Relaxed crystal structures

YIn3O3 (P6/mmm), relaxed in r2SCAN:
{"group": "P6/mmm", "cell": {"a": 10.654, "c": 3.13}, "sites": [["Y", "2c", "1/3", "2/3", 0], ["In", "6k", 0.3414, 0, 0.5], ["O", "6m", 0.4227, 0.8454, 0.5]]}

YIn3O3 (P21/m), relaxed in r2SCAN:
{"group": "P2_1/m", "cell": {"a": 9.301, "b": 3.389, "c": 9.278, "beta": 110.74}, "sites": [["Y", "2e", 0.1597, 0.25, 0.1289], ["O", "2e", 1.01, 0.25, 0.8802], ["O", "2e", 0.3282, 0.75, 1.1978], ["O", "2e", 0.8133, 0.75, 0.619], ["In", "2e", 0.553, 0.75, 0.1777], ["In", "2e", 0.0487, 0.25, 0.6633], ["In", "2e", 0.653, 0.25, 0.5322]]}

YIn3O3 (P3), relaxed in r2SCAN:
{"group": "P3", "cell": {"a": 6.248, "c": 40.909}, "sites": [["O", "3d", 0.3197, 0, 0.0451], ["Y", "1a", 0, 0, 0.0746], ["Y", "1b", "1/3", "2/3", 0.0669], ["Y", "1c", "2/3", "1/3", 0.0671], ["O", "3d", 0.6434, -0.0004, 0.0944], ["In", "3d", 0.6688, -0.0001, 0.1457], ["O", "1a", 0, 0, 0.1353], ["O", "1b", "1/3", "2/3", 0.1532], ["O", "1c", "2/3", "1/3", 0.1531], ["O", "3d", 0.6941, 0.0001, 0.1971], ["Y", "1a", 0, 0, 0.2275], ["Y", "1b", "1/3", "2/3", 0.2166], ["Y", "1c", "2/3", "1/3", 0.2166], ["O", "3d", 0.3623, 0, 0.2454], ["In", "3d", 0.3332, 0, 0.2966], ["O", "1a", 0, 0, 0.2866], ["O", "1b", "1/3", "2/3", 0.3049], ["O", "1c", "2/3", "1/3", 0.3049], ["O", "3d", 0.3053, 0, 0.348], ["Y", "1a", 0, 0, 0.3784], ["Y", "1b", "1/3", "2/3", 0.3673], ["Y", "1c", "2/3", "1/3", 0.3673], ["O", "3d", 0.6374, 0, 0.3964], ["In", "3d", 0.6656, 0, 0.4474], ["O", "1a", 0, 0, 0.438], ["O", "1b", "1/3", "2/3", 0.4563], ["O", "1c", "2/3", "1/3", 0.4563], ["O", "3d", 0.6929, 0.0001, 0.499], ["In", "1a", 0, 0, 0.5245], ["Y", "1b", "1/3", "2/3", 0.5193], ["Y", "1c", "2/3", "1/3", 0.5193], ["O", "3d", 0.3346, -0.0002, 0.5471], ["In", "3d", 0.2907, 0.0002, 0.5996], ["In", "1a", 0, 0, 0.677], ["In", "1b", "1/3", "2/3", 0.6517], ["In", "1c", "2/3", "1/3", 0.6517], ["In", "3d", 0.5702, 0.0007, 0.7175], ["In", "1a", 0, 0, 0.7636], ["In", "3d", 0.5185, -0.0002, 0.7938], ["In", "1b", "1/3", "2/3", 0.8651], ["In", "3d", 0.8338, 0.6697, 0.8609], ["In", "3d", 0.5978, -0.0024, 0.9331], ["In", "3d", 0.3037, 0.0223, 0.991]]}

YIn3O3 (I4132), relaxed in r2SCAN:
{"group": "I4_132", "cell": {"a": 10.069}, "sites": [["Y", "8a", 0.125, 0.125, 0.125], ["O", "24g", 0.125, 0.1007, 0.3507], ["In", "24h", 0.125, 0.3735, 0.8765]]}

YIn3O3 (P-3m1), no spin, relaxed in r2SCAN:
{"group": "P-3m1", "cell": {"a": 6.248, "c": 8.149}, "sites": [["Y", "2d", "1/3", "2/3", 0.0305], ["In", "6i", 0.1696, 0.8304, 0.6583], ["O", "6i", 0.4894, 0.5106, 0.8306]]}

YIn3O3 (P3m1), relaxed in r2SCAN:
{"group": "P3m1", "cell": {"a": 3.639, "c": 120.118}, "sites": [["O", "1b", "1/3", "2/3", 0.0183], ["Y", "1a", 0, 0, 0.0274], ["O", "1c", "2/3", "1/3", 0.0346], ["In", "1c", "2/3", "1/3", 0.0524], ["O", "1a", 0, 0, 0.0508], ["O", "1c", "2/3", "1/3", 0.0697], ["Y", "1a", 0, 0, 0.0787], ["O", "1b", "1/3", "2/3", 0.0859], ["In", "1b", "1/3", "2/3", 0.1037], ["O", "1a", 0, 0, 0.1021], ["O", "1b", "1/3", "2/3", 0.121], ["Y", "1a", 0, 0, 0.1299], ["O", "1c", "2/3", "1/3", 0.1372], ["In", "1c", "2/3", "1/3", 0.1549], ["O", "1a", 0, 0, 0.1534], ["O", "1c", "2/3", "1/3", 0.1723], ["Y", "1a", 0, 0, 0.1812], ["O", "1b", "1/3", "2/3", 0.1884], ["In", "1b", "1/3", "2/3", 0.2062], ["O", "1a", 0, 0, 0.2046], ["O", "1b", "1/3", "2/3", 0.2235], ["Y", "1a", 0, 0, 0.2324], ["O", "1c", "2/3", "1/3", 0.2397], ["In", "1c", "2/3", "1/3", 0.2574], ["O", "1a", 0, 0, 0.2559], ["O", "1c", "2/3", "1/3", 0.2748], ["Y", "1a", 0, 0, 0.2837], ["O", "1b", "1/3", "2/3", 0.291], ["In", "1b", "1/3", "2/3", 0.3087], ["O", "1a", 0, 0, 0.3071], ["O", "1b", "1/3", "2/3", 0.326], ["Y", "1a", 0, 0, 0.335], ["O", "1c", "2/3", "1/3", 0.3422], ["In", "1c", "2/3", "1/3", 0.36], ["O", "1a", 0, 0, 0.3584], ["O", "1c", "2/3", "1/3", 0.3773], ["Y", "1a", 0, 0, 0.3862], ["O", "1b", "1/3", "2/3", 0.3935], ["In", "1b", "1/3", "2/3", 0.4112], ["O", "1a", 0, 0, 0.4097], ["O", "1b", "1/3", "2/3", 0.4286], ["Y", "1a", 0, 0, 0.4375], ["O", "1c", "2/3", "1/3", 0.4448], ["In", "1c", "2/3", "1/3", 0.4625], ["O", "1a", 0, 0, 0.4609], ["O", "1c", "2/3", "1/3", 0.4798], ["Y", "1a", 0, 0, 0.4888], ["O", "1b", "1/3", "2/3", 0.496], ["In", "1b", "1/3", "2/3", 0.5138], ["O", "1a", 0, 0, 0.5122], ["O", "1b", "1/3", "2/3", 0.5311], ["Y", "1a", 0, 0, 0.54], ["O", "1c", "2/3", "1/3", 0.5473], ["In", "1c", "2/3", "1/3", 0.565], ["O", "1a", 0, 0, 0.5629], ["In", "1c", "2/3", "1/3", 0.5895], ["In", "1a", 0, 0, 0.6086], ["In", "1c", "2/3", "1/3", 0.6281], ["In", "1b", "1/3", "2/3", 0.648], ["In", "1a", 0, 0, 0.6675], ["In", "1c", "2/3", "1/3", 0.6872], ["In", "1b", "1/3", "2/3", 0.7067], ["In", "1a", 0, 0, 0.7264], ["In", "1c", "2/3", "1/3", 0.746], ["In", "1b", "1/3", "2/3", 0.7655], ["In", "1a", 0, 0, 0.7851], ["In", "1c", "2/3", "1/3", 0.8046], ["In", "1b", "1/3", "2/3", 0.8242], ["In", "1a", 0, 0, 0.8437], ["In", "1c", "2/3", "1/3", 0.8632], ["In", "1b", "1/3", "2/3", 0.8826], ["In", "1a", 0, 0, 0.902], ["In", "1c", "2/3", "1/3", 0.9215], ["In", "1b", "1/3", "2/3", 0.9411], ["In", "1a", 0, 0, 0.9608], ["In", "1c", "2/3", "1/3", 0.9808], ["In", "1b", "1/3", "2/3", 0.0005]]}

YIn3O3 (P3m1), no spin, relaxed in r2SCAN:
{"group": "P3m1", "cell": {"a": 3.64, "c": 43.902}, "sites": [["In", "1b", "1/3", "2/3", 0.0014], ["O", "1b", "1/3", "2/3", 0.0497], ["Y", "1a", 0, 0, 0.0754], ["O", "1c", "2/3", "1/3", 0.0943], ["In", "1c", "2/3", "1/3", 0.1431], ["O", "1a", 0, 0, 0.1374], ["O", "1c", "2/3", "1/3", 0.1902], ["Y", "1a", 0, 0, 0.2155], ["O", "1b", "1/3", "2/3", 0.2345], ["In", "1b", "1/3", "2/3", 0.2833], ["O", "1a", 0, 0, 0.2776], ["O", "1b", "1/3", "2/3", 0.3304], ["Y", "1a", 0, 0, 0.3557], ["O", "1c", "2/3", "1/3", 0.3747], ["In", "1c", "2/3", "1/3", 0.4234], ["O", "1a", 0, 0, 0.4177], ["O", "1c", "2/3", "1/3", 0.4706], ["Y", "1a", 0, 0, 0.4958], ["O", "1b", "1/3", "2/3", 0.5149], ["In", "1b", "1/3", "2/3", 0.5637], ["O", "1a", 0, 0, 0.5563], ["In", "1b", "1/3", "2/3", 0.6297], ["In", "1c", "2/3", "1/3", 0.6805], ["In", "1a", 0, 0, 0.7334], ["In", "1c", "2/3", "1/3", 0.7873], ["In", "1b", "1/3", "2/3", 0.8405], ["In", "1a", 0, 0, 0.8938], ["In", "1c", "2/3", "1/3", 0.9484]]}

YIn3O3 (P4/nmm), relaxed in r2SCAN:
{"group": "P4/nmm", "origin": 2, "cell": {"a": 3.99, "c": 15.066}, "sites": [["O", "2a", 0.75, 0.25, 0], ["Y", "2c", 0.25, 0.25, 0.0739], ["O", "4f", 0.75, 0.25, 0.1849], ["In", "2c", 0.25, 0.25, 0.7722], ["In", "2c", 0.25, 0.25, 0.3269], ["In", "2c", 0.25, 0.25, 0.5557]]}

YIn3O3 (Cmc21), relaxed in r2SCAN:
{"group": "Cmc2_1", "cell": {"a": 3.591, "b": 44.998, "c": 6.414}, "sites": [["Y", "4a", 0, 0.1768, 0], ["Y", "4a", 0, 0.3125, 0.013], ["In", "4a", 0, 0.0294, 0.8239], ["In", "4a", 0, 0.1153, 0.3521], ["In", "4a", 0, 0.2513, 0.6645], ["In", "4a", 0, 0.3874, 0.3495], ["In", "4a", 0, 0.4308, 0.0359], ["In", "4a", 0, 0.4753, 0.7071], ["O", "4a", 0, 0.1219, 0.0253], ["O", "4a", 0, 0.162, 0.365], ["O", "4a", 0, 0.2049, 0.7023], ["O", "4a", 0, 0.2575, 0.9945], ["O", "4a", 0, 0.2977, 0.6505], ["O", "4a", 0, 0.3409, 0.308]]}

YIn3O3 (P21/m), no spin, relaxed in r2SCAN:
{"group": "P2_1/m", "cell": {"a": 6.373, "b": 3.62, "c": 54.509, "beta": 90.33}, "sites": [["In", "2e", 0.6251, 0.25, 0.0175], ["In", "2e", 0.0362, 0.75, 0.0244], ["In", "2e", 0.2867, 0.25, 0.059], ["In", "2e", 0.6949, 0.75, 0.0661], ["In", "2e", -0.0426, 0.25, 0.1003], ["In", "2e", 0.366, 0.75, 0.1077], ["In", "2e", 0.932, 0.75, 0.1462], ["In", "2e", 0.544, 0.25, 0.1493], ["In", "2e", 0.263, 0.75, 0.1829], ["In", "2e", 0.581, 0.75, 0.2185], ["In", "2e", 0.0827, 0.25, 0.2207], ["O", "2e", 0.7541, 0.25, 0.2262], ["O", "2e", 0.54, 0.75, 0.2569], ["O", "2e", 0.0971, 0.25, 0.2593], ["Y", "2e", 0.7327, 0.25, 0.2714], ["Y", "2e", 0.2455, 0.75, 0.2803], ["O", "2e", 0.8838, 0.75, 0.2925], ["O", "2e", 0.4349, 0.25, 0.2946], ["O", "2e", 0.2318, 0.75, 0.3258], ["In", "2e", 0.9, 0.75, 0.3309], ["In", "2e", 0.4015, 0.25, 0.3328], ["O", "2e", 0.7336, 0.25, 0.338], ["O", "2e", 0.9354, 0.75, 0.3693], ["O", "2e", 0.3898, 0.25, 0.371], ["Y", "2e", 0.7501, 0.25, 0.3839], ["Y", "2e", 0.2391, 0.75, 0.3919], ["O", "2e", 0.5991, 0.75, 0.4048], ["O", "2e", 0.0538, 0.25, 0.4065], ["O", "2e", 0.2555, 0.75, 0.4379], ["In", "2e", 0.5875, 0.75, 0.4431], ["In", "2e", 0.0876, 0.25, 0.4448], ["O", "2e", 0.7561, 0.25, 0.45], ["O", "2e", 0.5574, 0.75, 0.4815], ["O", "2e", 0.1029, 0.25, 0.4831], ["Y", "2e", 0.7444, 0.25, 0.496]]}
